Relaxed structures from a DFT study of interstitial Ru in SiC (P63mc); 4H polytype

They can include metastable forms, forms that only their symmetry keeps from distorting, and reference structures, such as a clean host or a free molecule. Many lattices were held, and may come from another functional. Learned potentials proposed many of the starting structures, and made any amorphous part.

A supercell with the defect (80 C, 1 Ru and 80 Si atoms, charge -2), relaxed in r2SCAN:
161
Lattice="-6.1558 10.6622 0 7.6948 -2.6655 -10.0772 -12.3116 -5.3311 0" pbc="T T T"
Si -6.154 -5.328 -10.064
Si -3.065 -5.328 -10.074
Si 1.53 -2.66 -10.074
Si -9.229 -0.002 -10.064
Si 3.073 0.004 -10.071
Si -7.681 2.671 -10.069
Si -1.537 2.652 -10.075
Si 1.542 2.657 -10.071
Si -3.08 5.328 -10.063
C -6.153 -5.325 -8.179
C -3.076 -5.328 -8.189
C -7.692 -2.664 -8.187
C -4.619 -2.666 -8.202
C -1.541 -2.679 -8.235
C 1.534 -2.668 -8.192
C 4.612 -2.663 -8.187
C -9.228 -0.002 -8.179
C -6.158 0 -8.197
C -3.093 0.006 -8.237
C 0.013 0.009 -8.234
C 3.083 0.008 -8.186
C -10.768 2.667 -8.188
C -7.688 2.664 -8.181
C -4.618 2.664 -8.196
C -1.543 2.661 -8.193
C 1.549 2.665 -8.186
C -6.156 5.328 -8.196
C -3.084 5.326 -8.178
C -0.001 5.324 -8.187
Si -4.613 -6.22 -7.557
Si -6.152 -3.55 -7.552
Si -3.078 -3.55 -7.569
Si -0.004 -3.553 -7.568
Si -7.692 -0.888 -7.554
Si -4.616 -0.89 -7.572
Si -1.539 -0.888 -7.63
Si 1.538 -0.887 -7.569
Si 4.617 -0.888 -7.555
Si -9.233 1.778 -7.557
Si -6.152 1.774 -7.554
Si -3.078 1.772 -7.568
Si 0 1.776 -7.57
Si -7.693 4.445 -7.556
Si -4.622 4.439 -7.553
Si -1.541 4.436 -7.554
Si 1.538 4.441 -7.556
Si -3.083 7.109 -7.554
Si -0.002 7.106 -7.567
Si 3.08 1.778 -7.55
C -1.544 -0.888 -5.876
C -7.685 -6.218 -5.661
C -9.228 -3.55 -5.657
C -6.15 -3.55 -5.661
C -3.098 -3.58 -5.683
C -10.772 -0.882 -5.663
C -7.701 -0.887 -5.662
C -4.65 -0.894 -5.686
C 1.573 -0.889 -5.683
C -12.317 1.772 -5.669
C -9.234 1.779 -5.664
C -6.158 1.776 -5.661
C -3.092 1.8 -5.683
C 0.014 1.808 -5.685
C -10.772 4.435 -5.664
C -7.695 4.441 -5.662
C -4.623 4.439 -5.662
C -1.545 4.435 -5.662
C -6.142 7.085 -5.683
C -3.086 7.109 -5.661
Si -1.541 -2.733 -5.086
Si -3.138 0.03 -5.087
Si 0.063 0.038 -5.086
Si -9.222 -5.328 -5.029
Si -6.148 -5.329 -5.041
Si -10.767 -2.658 -5.03
Si -7.688 -2.664 -5.035
Si -4.6 -2.656 -5.033
Si -9.237 0.003 -5.041
Si -6.162 0 -5.029
Si -1.54 2.644 -5.035
Si -10.778 2.66 -5.045
Si -7.694 2.667 -5.037
Si -4.618 2.666 -5.029
Si -9.235 5.324 -5.03
Si -6.154 5.328 -5.029
Si -3.082 5.329 -5.039
Si -0.008 5.325 -5.043
Si -4.635 8.008 -5.034
Si -1.544 7.995 -5.043
Ru -1.526 -0.886 -3.763
C -4.648 -2.686 -3.15
C -12.317 0 -3.155
C -9.243 0.011 -3.156
C -13.846 2.662 -3.155
C -10.781 2.652 -3.158
C -7.699 2.664 -3.151
C -1.539 2.7 -3.151
C -12.297 5.325 -3.155
C -3.082 5.328 -3.15
C -4.583 7.98 -3.151
C -9.185 -5.323 -3.143
C -7.691 -2.662 -3.149
C -10.745 -2.632 -3.146
C -6.197 0.007 -3.144
C -3.254 0.083 -3.068
C 0.179 0.108 -3.07
C -4.637 2.683 -3.146
C -9.244 5.289 -3.146
C -6.147 5.305 -3.145
C -7.712 7.798 -3.068
Si -10.709 -4.409 -2.497
Si -7.668 -4.442 -2.523
Si -12.302 -1.778 -2.524
Si -9.223 -1.763 -2.528
Si -6.159 -1.769 -2.521
Si -3.142 -1.817 -2.46
Si -13.856 0.885 -2.527
Si -10.784 0.883 -2.531
Si -7.712 0.892 -2.526
Si -4.669 0.916 -2.497
Si -1.534 0.962 -2.461
Si -9.245 3.535 -2.527
Si -15.38 3.562 -2.523
Si -12.314 3.551 -2.533
Si -6.153 3.555 -2.525
Si -3.086 3.553 -2.522
Si -10.762 6.207 -2.523
Si -7.694 6.156 -2.497
Si -4.62 6.212 -2.522
Si -6.089 8.849 -2.46
C -10.734 -4.426 -0.598
C -12.306 -1.781 -0.625
C -9.225 -1.778 -0.638
C -6.152 -1.774 -0.622
C -13.853 0.887 -0.63
C -10.779 0.884 -0.641
C -7.702 0.89 -0.635
C -4.647 0.907 -0.6
C -1.537 0.899 -0.584
C -9.239 3.544 -0.637
C -15.388 3.558 -0.623
C -12.318 3.556 -0.643
C -6.15 3.556 -0.634
C -3.077 3.553 -0.622
C -13.836 6.222 -0.626
C -10.766 6.217 -0.623
C -7.693 6.181 -0.599
C -4.616 6.219 -0.621
C -9.242 8.878 -0.584
C -6.145 8.878 -0.584
Si -12.294 -5.323 -0.011
Si -7.69 -2.664 -0.005
Si -12.313 -0.004 -0.01
Si -9.235 -0.007 -0.022
Si -3.092 0.007 -0.009
Si -13.852 2.667 -0.008
Si -10.784 2.665 -0.024
Si -7.688 2.669 -0.021
Si -12.306 5.33 -0.005
Si -3.079 5.329 -0.002
Si -7.695 7.978 -0.009
